Relaxed structures from a DFT study of interstitial Na at the intrinsic stacking fault on (111) in InSb (F-43m)

They can include metastable forms, forms that only their symmetry keeps from distorting, and reference structures, such as a clean host or a free molecule. Many lattices were held, and may come from another functional. Learned potentials proposed many of the starting structures, and made any amorphous part.

A periodic cell with the fault and a point defect at one site (60 In, 1 Na and 60 Sb atoms, charge +1), relaxed in r2SCAN:
121
Lattice="13.928 -8.0413 0 0 16.0826 0 0 0 18.9736" pbc="T T T"
Sb 6.953 -4.014 2.805
Sb 11.614 -4.021 2.818
Sb 0 0 2.811
Sb 4.639 -0.006 2.818
Sb 9.286 0 2.817
Sb 2.314 4.021 2.818
Sb 6.976 4.028 2.805
Sb 11.603 4.028 2.818
Sb 0 8.028 2.805
Sb 4.643 8.042 2.817
Sb 9.29 8.035 2.818
Sb 2.325 12.069 2.818
In 9.279 -5.357 3.713
In 4.65 2.685 3.713
In 0 10.715 3.713
In 2.314 -1.335 3.767
In 6.966 -1.337 3.756
In 11.604 -1.34 3.756
In 0 2.671 3.767
In 9.287 2.679 3.756
In 2.324 6.702 3.755
In 6.963 6.704 3.756
In 11.616 6.706 3.767
In 4.642 10.72 3.756
Sb 9.202 -5.313 6.56
Sb 11.608 -1.355 6.6
Sb 2.305 -1.33 6.623
Sb 6.951 -1.333 6.6
Sb 0 2.662 6.623
Sb 4.726 2.729 6.56
Sb 9.298 2.69 6.6
Sb 2.32 6.687 6.6
Sb 6.978 6.708 6.6
Sb 11.625 6.712 6.624
Sb 0 10.626 6.56
Sb 4.631 10.731 6.6
In 11.482 -6.627 7.51
In 2.448 1.414 7.509
In 0.001 13.257 7.509
In 4.636 -2.675 7.563
In 9.275 -2.652 7.561
In 6.994 1.336 7.561
In 11.588 1.317 7.561
In 0 5.354 7.563
In 4.654 5.39 7.561
In 9.294 5.366 7.562
In 2.341 9.359 7.561
In 6.935 9.378 7.561
Na 0.002 0 8.894
Sb 11.562 -6.675 10.419
Sb 4.652 -2.686 10.413
Sb 9.284 -2.669 10.411
Sb 6.974 1.336 10.411
Sb 11.597 1.333 10.411
Sb 2.365 1.366 10.419
Sb 0 5.372 10.413
Sb 4.644 5.372 10.411
Sb 9.276 5.356 10.413
Sb 2.33 9.375 10.411
Sb 6.953 9.377 10.411
Sb 0 13.351 10.419
In 9.23 -5.33 11.393
In 2.34 -1.352 11.374
In 6.963 -1.338 11.378
In 11.604 -1.342 11.378
In -0.001 2.702 11.374
In 4.696 2.712 11.393
In 9.287 2.68 11.378
In 2.322 6.699 11.378
In 6.964 6.703 11.378
In 11.587 6.69 11.374
In -0.001 10.659 11.393
In 4.639 10.721 11.378
Sb 9.282 -5.359 14.236
Sb 2.32 -1.339 14.22
Sb 6.965 -1.34 14.226
Sb 11.606 -1.339 14.226
Sb 0 2.679 14.22
Sb 4.646 2.683 14.236
Sb 9.285 2.68 14.226
Sb 2.322 6.702 14.226
Sb 6.963 6.702 14.226
Sb 11.609 6.703 14.22
Sb 0 10.718 14.236
Sb 4.643 10.721 14.226
In 11.607 -6.701 15.165
In 4.643 -2.68 15.162
In 9.287 -2.675 15.174
In 2.321 1.341 15.165
In 6.968 1.338 15.174
In 11.602 1.34 15.175
In 0 5.362 15.162
In 4.642 5.366 15.174
In 9.286 5.361 15.162
In 2.326 9.381 15.174
In 6.961 9.379 15.174
In 0 13.403 15.165
Sb 11.606 -6.701 18.006
Sb 4.639 -2.678 18.002
Sb 9.286 -2.681 18.014
Sb 2.322 1.341 18.006
Sb 6.963 1.339 18.014
Sb 11.606 1.342 18.014
Sb 0 5.357 18.002
Sb 4.641 5.361 18.014
Sb 9.289 5.363 18.002
Sb 2.321 9.383 18.014
Sb 6.965 9.381 18.014
Sb 0 13.402 18.006
In 6.959 -4.017 18.94
In 11.61 -4.021 18.95
In 0 0 18.941
In 4.64 -0.002 18.95
In 2.318 4.02 18.949
In 6.969 4.024 18.94
In 11.606 4.025 18.95
In 0 8.036 18.94
In 9.288 8.039 18.95
In 2.322 12.066 18.95
In 9.285 0 18.951
In 4.643 8.042 18.95

A periodic cell with the fault and a point defect at one site (60 In, 1 Na and 60 Sb atoms, charge +1), relaxed in r2SCAN:
121
Lattice="13.928 -8.0413 0 0 16.0826 0 0 0 18.9736" pbc="T T T"
Sb 6.963 -4.02 2.811
Sb 11.607 -4.021 2.821
Sb -0.001 0.001 2.821
Sb 4.641 0.001 2.821
Sb 9.289 -0.003 2.825
Sb 2.32 4.021 2.822
Sb 6.962 4.021 2.821
Sb 11.605 4.021 2.81
Sb 0 8.04 2.821
Sb 4.641 8.04 2.821
Sb 9.28 8.039 2.824
Sb 2.32 12.067 2.824
In 9.282 -5.36 3.751
In 2.321 -1.335 3.766
In 6.964 -1.343 3.751
In 11.61 -1.343 3.766
In 0 2.681 3.761
In 4.641 2.681 3.761
In 9.288 2.681 3.751
In 13.925 2.683 3.751
In 2.321 6.701 3.761
In 6.959 6.699 3.765
In 11.605 6.698 3.751
In 4.644 10.724 3.751
Sb 9.276 -5.357 6.593
Sb 2.321 -1.334 6.612
Sb 6.965 -1.348 6.593
Sb 11.611 -1.342 6.612
Sb 0.004 2.683 6.609
Sb 4.638 2.685 6.609
Sb 9.292 2.684 6.593
Sb 13.92 2.687 6.593
Sb 2.32 6.697 6.609
Sb 6.959 6.699 6.611
Sb 11.605 6.693 6.593
Sb 4.649 10.728 6.593
In 4.642 -2.677 7.546
In 9.287 -2.681 7.546
In 6.969 1.338 7.507
In 11.608 1.341 7.546
In 9.284 5.361 7.546
In 2.321 9.389 7.507
In 6.962 9.381 7.546
In 11.6 9.379 7.507
In 0 13.405 7.546
In 2.322 1.345 7.563
In 0.003 5.36 7.563
In 4.64 5.362 7.563
Sb 4.643 -2.665 10.402
Sb 9.299 -2.687 10.402
Sb 7.047 1.294 10.365
Sb 11.619 1.333 10.402
Sb 2.323 1.362 10.431
Sb 0.019 5.353 10.43
Sb 4.63 5.355 10.43
Sb 9.274 5.355 10.402
Sb 11.526 9.335 10.365
Sb 6.952 9.376 10.402
Sb 2.321 9.478 10.365
Sb 0.002 13.418 10.402
In 13.803 -5.432 11.318
In 4.77 2.611 11.32
In 2.324 6.848 11.32
In 6.976 -1.368 11.367
In 2.322 -1.332 11.366
In 11.613 -1.344 11.366
In 9.315 2.685 11.366
In 13.908 2.705 11.366
In 6.96 6.7 11.367
In 11.596 6.674 11.366
In 4.661 10.747 11.366
In 9.256 10.727 11.366
Na 2.32 4.019 12.705
Sb 9.275 -5.356 14.217
Sb 13.882 -5.387 14.229
Sb 6.965 -1.351 14.217
Sb 11.599 -1.334 14.217
Sb 4.688 2.655 14.23
Sb 9.295 2.686 14.217
Sb 13.919 2.687 14.216
Sb 6.973 6.706 14.217
Sb 11.606 6.69 14.216
Sb 2.321 6.753 14.23
Sb 4.651 10.729 14.217
Sb 2.321 14.734 14.216
In 4.642 -2.677 15.175
In 9.288 -2.68 15.175
In 13.908 -2.669 15.178
In 2.321 1.319 15.178
In 7.02 1.308 15.196
In 11.608 1.341 15.176
In 4.663 5.373 15.178
In 9.284 5.361 15.176
In 11.55 9.349 15.196
In 2.321 9.446 15.196
In 6.962 9.381 15.176
In 0.001 13.404 15.175
Sb 4.641 -2.68 18.012
Sb 9.284 -2.68 18.012
Sb 2.32 1.343 18.013
Sb 6.965 1.339 18.028
Sb 11.604 1.34 18.012
Sb 0.001 5.36 18.013
Sb 4.64 5.36 18.013
Sb 9.285 5.362 18.012
Sb 2.32 9.384 18.027
Sb 6.963 9.382 18.012
Sb 11.604 9.38 18.027
Sb -0.001 13.401 18.012
In 6.963 -4.02 18.95
In 11.606 4.021 18.95
In 11.604 -4.017 18.956
In 4.64 -0.003 18.956
In 9.29 -0.003 18.962
In 13.922 0 18.956
In 2.321 4.021 18.958
In 6.966 4.025 18.956
In 4.646 8.042 18.956
In 9.279 8.039 18.961
In 2.321 12.069 18.961
In 0.002 16.079 18.956

A periodic cell with the fault and a point defect at one site (60 In, 1 Na and 60 Sb atoms, charge +1), relaxed in r2SCAN:
121
Lattice="13.928 -8.0413 0 0 16.0826 0 0 0 18.9736" pbc="T T T"
In 2.321 4.021 0.175
Sb 6.963 -4.021 2.827
Sb 11.602 -4.016 2.82
Sb 4.639 -0.006 2.821
Sb 9.285 -0.001 2.823
Sb 13.921 0.001 2.821
Sb 6.966 4.025 2.821
Sb 11.606 4.02 2.827
Sb 4.648 8.042 2.82
Sb 9.283 8.04 2.823
Sb 2.32 12.063 2.824
Sb 0.001 16.077 2.821
Sb 2.32 4.02 2.959
In 13.89 -5.382 3.791
In 6.965 -1.34 3.763
In 11.604 -1.339 3.772
In 4.679 2.658 3.791
In 9.285 2.678 3.763
In 2.321 6.744 3.791
In 6.965 6.702 3.772
In 11.604 6.701 3.764
In 0 10.723 3.763
In 4.641 10.723 3.763
In 9.284 10.72 3.763
In 2.32 14.74 3.772
Sb 9.287 -5.362 6.603
Sb 13.921 -5.365 6.628
Sb 6.962 -1.338 6.603
Sb 11.604 -1.339 6.612
Sb 4.648 2.677 6.628
Sb 9.281 2.679 6.604
Sb 2.32 6.708 6.628
Sb 6.965 6.702 6.612
Sb 11.606 6.704 6.604
Sb 0.001 10.719 6.604
Sb 4.639 10.719 6.603
Sb 2.32 14.74 6.612
In 4.646 -2.684 7.545
In 9.28 -2.682 7.545
In 11.605 1.346 7.545
In 9.29 5.359 7.545
In 13.923 5.357 7.546
In 6.964 9.386 7.545
In 13.924 -2.679 7.557
In 2.321 1.336 7.557
In 6.969 1.336 7.565
In 4.645 5.363 7.557
In 2.321 9.389 7.565
In 11.6 9.378 7.566
Sb 9.276 -2.684 10.398
Sb 2.32 1.343 10.415
Sb 6.966 1.339 10.419
Sb 11.605 1.349 10.399
Sb 0.002 5.36 10.415
Sb 4.639 5.359 10.415
Sb 9.293 5.357 10.399
Sb 13.919 5.356 10.399
Sb 2.32 9.384 10.419
Sb 6.964 9.391 10.398
Sb 11.604 9.38 10.42
Sb 4.65 13.396 10.399
In 11.598 -1.336 11.314
In 6.97 6.705 11.315
In 2.321 14.733 11.314
In 9.284 -5.359 11.357
In 13.925 -5.362 11.36
In 6.961 -1.342 11.357
In 4.643 2.678 11.36
In 9.286 2.682 11.358
In 13.925 2.68 11.358
In 2.321 6.703 11.36
In 11.606 6.699 11.358
In 4.643 10.721 11.357
Sb 9.297 -5.352 14.212
Sb 6.953 -1.333 14.212
Sb 11.505 -1.281 14.174
Sb 0.008 2.685 14.225
Sb 4.639 2.684 14.225
Sb 9.275 2.689 14.213
Sb 2.322 6.699 14.224
Sb 11.62 6.709 14.213
Sb 7.066 6.76 14.174
Sb -0.001 10.709 14.213
Sb 4.645 10.71 14.212
Sb 2.322 14.624 14.174
In 13.781 -2.592 15.109
In 2.324 1.168 15.11
In 4.791 5.448 15.109
In 11.608 -6.698 15.175
In 9.25 -2.689 15.181
In 6.966 1.34 15.176
In 11.597 1.377 15.182
In 13.902 5.335 15.182
In 9.323 5.353 15.182
In 2.323 9.386 15.176
In 6.975 9.418 15.181
In 4.67 13.377 15.181
Na 2.32 4.02 16.13
Sb 4.642 -2.68 18.017
Sb 9.285 -2.681 18.017
Sb 2.32 1.344 18.011
Sb 6.968 1.337 18.013
Sb 11.606 1.34 18.017
Sb 0.003 5.36 18.011
Sb 4.639 5.359 18.011
Sb 9.285 5.361 18.017
Sb 2.321 9.388 18.013
Sb 6.963 9.382 18.017
Sb 11.601 9.379 18.013
Sb -0.001 13.402 18.018
In 6.964 -4.021 18.966
In 11.603 -4.028 18.957
In 4.65 0 18.957
In 9.288 -0.002 18.962
In 6.967 4.013 18.957
In 11.606 4.021 18.966
In 0.005 8.049 18.957
In 4.638 8.048 18.957
In 9.282 8.04 18.962
In 13.918 8.042 18.958
In 2.321 12.066 18.962

A periodic cell with the fault and a point defect at one site (60 In, 1 Na and 60 Sb atoms, charge +1), relaxed in r2SCAN:
121
Lattice="13.928 -8.0413 0 0 16.0826 0 0 0 18.9736" pbc="T T T"
In 11.598 -4.025 0.008
In 4.626 -0.003 -0.001
In 9.283 -0.004 -0.002
In 13.922 -0.007 0.004
In 2.31 4.008 -0.001
In 11.602 4.008 -0.002
In 4.638 8.044 -0.001
In 9.272 8.043 -0.001
In 13.915 8.034 0.004
In 2.313 12.057 0.009
In 6.955 12.061 0.004
In 6.956 4.017 0.186
Sb 11.597 -4.027 2.843
Sb 4.636 -0.011 2.836
Sb 9.273 -0.011 2.836
Sb 13.919 -0.006 2.839
Sb 2.308 4.019 2.836
Sb 11.6 4.02 2.836
Sb 4.627 8.036 2.836
Sb 9.282 8.036 2.836
Sb 13.917 8.035 2.839
Sb 2.312 12.056 2.843
Sb 6.954 12.057 2.839
Sb 6.955 4.015 2.971
In 13.918 -5.368 3.779
In 6.954 -1.348 3.788
In 11.598 -1.345 3.778
In 4.598 2.654 3.805
In 9.313 2.653 3.806
In 13.919 2.673 3.779
In 2.31 6.696 3.788
In 6.955 6.738 3.806
In 11.599 6.696 3.788
In 4.634 10.717 3.779
In 9.275 10.717 3.779
In 2.311 14.737 3.778
Sb 13.922 -5.368 6.619
Sb 6.955 -1.349 6.628
Sb 11.596 -1.342 6.619
Sb 4.628 2.671 6.642
Sb 9.281 2.671 6.643
Sb 13.915 2.673 6.619
Sb 2.309 6.697 6.628
Sb 6.955 6.701 6.643
Sb 11.6 6.697 6.628
Sb 4.636 10.713 6.619
Sb 9.273 10.713 6.619
Sb 2.313 14.74 6.619
In 9.281 -2.69 7.56
In 13.913 -2.688 7.56
In 2.307 1.332 7.581
In 6.955 1.33 7.573
In 11.602 1.331 7.581
In 4.63 5.357 7.573
In 9.281 5.358 7.572
In 13.925 5.353 7.56
In 2.312 9.382 7.561
In 6.955 9.381 7.581
In 11.598 9.382 7.56
In 4.629 13.393 7.561
Sb 11.599 -6.697 10.414
Sb 9.283 -2.693 10.414
Sb 13.91 -2.69 10.414
Sb 2.309 1.333 10.435
Sb 6.954 1.338 10.431
Sb 11.6 1.332 10.434
Sb 4.636 5.353 10.43
Sb 9.273 5.354 10.43
Sb 2.31 9.385 10.414
Sb 6.954 9.379 10.435
Sb 0 13.393 10.414
Sb 4.626 13.39 10.414
In 6.954 -1.355 11.33
In 2.304 6.699 11.33
In 11.605 6.699 11.329
In 13.917 -5.364 11.373
In 11.595 -1.349 11.374
In 4.63 2.673 11.376
In 9.278 2.673 11.374
In 13.918 2.677 11.373
In 6.954 6.698 11.374
In 4.629 10.715 11.374
In 9.278 10.715 11.373
In 2.314 14.734 11.373
Sb 6.956 -1.464 14.189
Sb 2.326 -1.339 14.229
Sb 11.586 -1.339 14.229
Sb 0.004 2.684 14.228
Sb 4.64 2.679 14.24
Sb 9.273 2.679 14.238
Sb 13.908 2.683 14.228
Sb 6.957 6.69 14.239
Sb 2.211 6.756 14.189
Sb 11.704 6.757 14.188
Sb 4.634 10.703 14.229
Sb 9.277 10.703 14.228
In 6.956 1.164 15.123
In 4.486 5.443 15.124
In 9.43 5.444 15.122
In 11.609 -6.668 15.197
In 9.304 -2.712 15.198
In 13.883 -2.694 15.198
In 2.313 1.336 15.192
In 11.599 1.335 15.192
In 2.303 9.414 15.198
In 6.956 9.377 15.192
In 0.03 13.387 15.197
In 4.609 13.371 15.198
Na 6.962 4.02 16.134
Sb 9.276 -2.685 18.033
Sb 13.919 -2.686 18.033
Sb 2.307 1.332 18.029
Sb 6.954 1.34 18.024
Sb 11.602 1.332 18.029
Sb 4.637 5.355 18.025
Sb 9.274 5.355 18.024
Sb 13.919 5.356 18.033
Sb 2.312 9.377 18.033
Sb 6.955 9.382 18.029
Sb 11.597 9.377 18.033
Sb 4.634 13.398 18.033
